Relaxed crystal structures

MoGe2 (I4/mmm), relaxed in r2SCAN+rVV10:
{"group": "I4/mmm", "cell": {"a": 3.309, "c": 8.172}, "sites": [["Mo", "2a", 0, 0, 0], ["Ge", "4e", 0, 0, 0.3382]]}

La2Th (I4/mmm), relaxed in r2SCAN+rVV10:
{"group": "I4/mmm", "cell": {"a": 3.588, "c": 16.01}, "sites": [["Th", "2a", 0, 0, 0], ["La", "4e", 0, 0, 0.347]]}

La2Y (I4/mmm), no spin, relaxed in r2SCAN+rVV10:
{"group": "I4/mmm", "cell": {"a": 3.718, "c": 15.282}, "sites": [["Y", "2a", 0, 0, 0], ["La", "4e", 0, 0, 0.3327]]}

Ac2Th (I4/mmm), relaxed in r2SCAN+rVV10:
{"group": "I4/mmm", "cell": {"a": 3.769, "c": 16.66}, "sites": [["Th", "2a", 0, 0, 0], ["Ac", "4e", 0, 0, 0.3464]]}

La2Sn (I4/mmm), relaxed in r2SCAN+rVV10:
{"group": "I4/mmm", "cell": {"a": 4.289, "c": 10.233}, "sites": [["Sn", "2a", 0, 0, 0], ["La", "4e", 0, 0, 0.3486]]}

La2Sb (I4/mmm), relaxed in r2SCAN+rVV10:
{"group": "I4/mmm", "cell": {"a": 4.294, "c": 10.076}, "sites": [["Sb", "2a", 0, 0, 0], ["La", "4e", 0, 0, 0.3514]]}

La2Hf (I4/mmm), relaxed in r2SCAN+rVV10:
{"group": "I4/mmm", "cell": {"a": 3.378, "c": 16.018}, "sites": [["Hf", "2a", 0, 0, 0], ["La", "4e", 0, 0, 0.3485]]}

La2Ru (I4/mmm), relaxed in r2SCAN+rVV10:
{"group": "I4/mmm", "cell": {"a": 3.51, "c": 14.2}, "sites": [["Ru", "2a", 0, 0, 0], ["La", "4e", 0, 0, 0.3792]]}

La2Ir (I4/mmm), no spin, relaxed in r2SCAN+rVV10:
{"group": "I4/mmm", "cell": {"a": 3.605, "c": 13.835}, "sites": [["Ir", "2a", 0, 0, 0], ["La", "4e", 0, 0, 0.3801]]}

La2Pa (I4/mmm), relaxed in r2SCAN+rVV10:
{"group": "I4/mmm", "cell": {"a": 3.35, "c": 16.448}, "sites": [["Pa", "2a", 0, 0, 0], ["La", "4e", 0, 0, 0.3517]]}

La2Th (Immm), relaxed in r2SCAN+rVV10:
{"group": "Immm", "cell": {"a": 3.603, "b": 10.903, "c": 5.152}, "sites": [["Th", "2a", 0, 0, 0], ["La", "4g", 0, 0.3398, 0]]}

La2Th (P-3m1), relaxed in r2SCAN+rVV10:
{"group": "P-3m1", "cell": {"a": 3.614, "c": 9.077}, "sites": [["Th", "1a", 0, 0, 0], ["La", "2d", "1/3", "2/3", 0.3154]]}

La2Th (R-3m), no spin, relaxed in r2SCAN+rVV10:
{"group": "R-3m", "cell": {"a": 3.653, "c": 26.956}, "sites": [["Th", "3a", 0, 0, 0], ["La", "6c", 0, 0, 0.2283]]}
